Relaxed structures from a DFT study of Sn on S's site in free-standing monolayer 2H-MoS2

They can include metastable forms and reference structures, such as a clean host or a free molecule. Learned potentials proposed many of the starting structures, and made any amorphous part.

A slab (Mo36S71Sn, charge -1, net moment 1 μB), relaxed in rev-vdW-DF2:
108
Lattice="19.0201 0 0 -9.5101 16.4719 0 0 0 19" pbc="T T F"
S 0.005 1.837 7.602
S 3.197 1.822 7.582
S 6.353 1.827 7.602
S 9.512 1.828 7.609
S 12.671 1.827 7.603
S 15.826 1.82 7.575
S -1.577 4.571 7.599
S 1.589 4.594 7.588
S 4.765 4.582 7.601
S 7.933 4.578 7.612
S 11.099 4.578 7.616
S 14.269 4.576 7.613
S -3.168 7.316 7.62
S -0.001 7.32 7.612
S 3.173 7.329 7.607
S 6.345 7.328 7.614
S 9.516 7.327 7.621
S 12.684 7.324 7.624
S -4.756 10.066 7.626
S -1.588 10.063 7.619
S 1.581 10.066 7.613
S 4.756 10.069 7.614
S 7.929 10.073 7.62
S 11.098 10.072 7.626
S -6.344 12.817 7.621
S -3.172 12.807 7.618
S -0.006 12.805 7.612
S 3.162 12.805 7.607
S 6.337 12.809 7.608
S 9.512 12.82 7.618
S -1.584 15.55 7.608
S 1.576 15.55 7.605
S 4.737 15.546 7.594
S 7.91 15.549 7.58
S -7.924 15.568 7.597
S -4.751 15.553 7.607
Mo 18.982 0.019 9.133
Mo 1.618 2.749 9.129
Mo 17.413 2.7 9.131
Mo 3.18 0.016 9.168
Mo 4.767 2.745 9.159
Mo 7.929 2.744 9.176
Mo 11.095 2.742 9.178
Mo 14.26 2.735 9.166
Mo -3.161 5.479 9.178
Mo 0.013 5.485 9.173
Mo 3.175 5.495 9.163
Mo 6.345 5.493 9.175
Mo 9.514 5.492 9.184
Mo 12.685 5.488 9.185
Mo -4.75 8.234 9.192
Mo -1.582 8.233 9.185
Mo 1.585 8.237 9.178
Mo 4.755 8.239 9.18
Mo 7.928 8.241 9.186
Mo 11.099 8.24 9.192
Mo -6.339 10.989 9.193
Mo -3.169 10.981 9.189
Mo -0.002 10.979 9.183
Mo 3.166 10.98 9.18
Mo 6.338 10.986 9.183
Mo 9.51 10.991 9.189
Mo -7.929 13.745 9.18
Mo -4.754 13.73 9.183
Mo -1.586 13.724 9.181
Mo 1.58 13.722 9.177
Mo 4.746 13.723 9.171
Mo 7.917 13.736 9.172
Mo -3.165 16.47 9.173
Mo -0.002 16.468 9.176
Mo 3.161 16.466 9.169
Mo 6.324 16.469 9.156
S 3.162 1.837 10.733
S 6.339 1.829 10.739
S 9.511 1.826 10.745
S 12.682 1.821 10.74
S 15.862 1.807 10.735
S -1.556 4.517 10.726
S 1.587 4.548 10.731
S 4.754 4.572 10.731
S 7.925 4.574 10.746
S 11.099 4.57 10.75
S 14.275 4.561 10.742
S 0.005 7.311 10.745
S 3.168 7.315 10.743
S 6.339 7.321 10.748
S 1.584 10.063 10.749
S 4.752 10.068 10.749
S -0.001 12.81 10.749
S 3.166 12.811 10.744
S 6.335 12.823 10.744
S 9.505 12.834 10.746
S -7.951 15.619 10.726
S -4.756 15.565 10.742
S -1.586 15.557 10.746
S 1.583 15.554 10.742
S 4.748 15.555 10.732
S 7.914 15.596 10.733
S -3.159 7.306 10.753
S 9.511 7.322 10.754
S 12.684 7.317 10.757
S -4.753 10.067 10.759
S -1.583 10.062 10.754
S 7.923 10.074 10.753
S 11.094 10.074 10.758
S -6.345 12.83 10.753
S -3.17 12.814 10.753
Sn 0.032 1.862 11.425

A slab (Mo36S71Sn, charge -2), relaxed in rev-vdW-DF2:
108
Lattice="19.0201 0 0 -9.5101 16.4719 0 0 0 19" pbc="T T F"
S 3.183 1.813 7.626
S 6.344 1.824 7.634
S 9.509 1.826 7.635
S 12.675 1.824 7.628
S 15.839 1.813 7.62
S -1.576 4.596 7.62
S 1.576 4.593 7.624
S 4.751 4.573 7.634
S 7.923 4.572 7.639
S 11.094 4.573 7.636
S 14.268 4.574 7.628
S -3.167 7.329 7.628
S 0.001 7.333 7.626
S 3.167 7.327 7.632
S 6.336 7.321 7.638
S 9.509 7.321 7.639
S 12.682 7.323 7.635
S -4.752 10.069 7.634
S -1.583 10.073 7.631
S 1.583 10.072 7.632
S 4.752 10.068 7.635
S 7.923 10.069 7.638
S 11.097 10.07 7.637
S -6.333 12.812 7.633
S -3.165 12.811 7.633
S -0.001 12.812 7.632
S 3.164 12.81 7.632
S 6.333 12.811 7.631
S 9.51 12.817 7.633
S -7.905 15.556 7.627
S -4.745 15.552 7.63
S -1.582 15.552 7.634
S 1.58 15.552 7.632
S 4.746 15.55 7.626
S 7.905 15.555 7.623
S 0.001 1.83 7.666
Mo 4.759 2.737 9.195
Mo 7.925 2.74 9.204
Mo 11.095 2.74 9.201
Mo 14.261 2.737 9.187
Mo 1.605 2.756 9.177
Mo 17.416 2.759 9.172
Mo -3.165 5.499 9.187
Mo -0.002 5.511 9.198
Mo 3.164 5.498 9.193
Mo 6.336 5.489 9.202
Mo 9.509 5.488 9.204
Mo 12.683 5.489 9.197
Mo -4.751 8.24 9.2
Mo -1.582 8.246 9.197
Mo 1.582 8.246 9.198
Mo 4.75 8.239 9.203
Mo 7.923 8.237 9.205
Mo 11.097 8.238 9.203
Mo -6.335 10.984 9.203
Mo -3.166 10.984 9.201
Mo 0 10.986 9.201
Mo 3.165 10.984 9.202
Mo 6.335 10.984 9.203
Mo 9.51 10.986 9.201
Mo -7.915 13.728 9.193
Mo -4.745 13.725 9.201
Mo -1.581 13.724 9.203
Mo 1.581 13.724 9.201
Mo 4.745 13.724 9.198
Mo 7.915 13.728 9.192
Mo -6.323 16.463 9.204
Mo -3.163 16.465 9.202
Mo 0 16.467 9.202
Mo 3.163 16.464 9.197
Mo 6.324 16.463 9.198
Mo 9.508 16.451 9.177
S 3.15 1.824 10.767
S 6.336 1.823 10.769
S 9.512 1.826 10.77
S 12.685 1.824 10.764
S 15.869 1.826 10.76
S -1.572 4.563 10.761
S 1.568 4.563 10.764
S 4.742 4.569 10.76
S 7.921 4.573 10.769
S 11.1 4.572 10.766
S 14.277 4.569 10.754
S -3.162 7.32 10.764
S -0.001 7.331 10.767
S 3.161 7.321 10.767
S 6.335 7.32 10.769
S 9.51 7.321 10.77
S 12.685 7.319 10.766
S -4.751 10.068 10.769
S -1.584 10.069 10.769
S 1.583 10.07 10.77
S 4.751 10.069 10.77
S 7.924 10.072 10.769
S 11.096 10.072 10.768
S -6.336 12.819 10.768
S -3.166 12.81 10.771
S 0 12.811 10.772
S 3.166 12.812 10.77
S 6.335 12.819 10.766
S 9.509 12.826 10.759
S -7.931 15.578 10.765
S -4.746 15.552 10.771
S -1.582 15.553 10.772
S 1.584 15.553 10.769
S 4.746 15.552 10.766
S 7.928 15.578 10.765
Sn -0.004 1.832 11.38
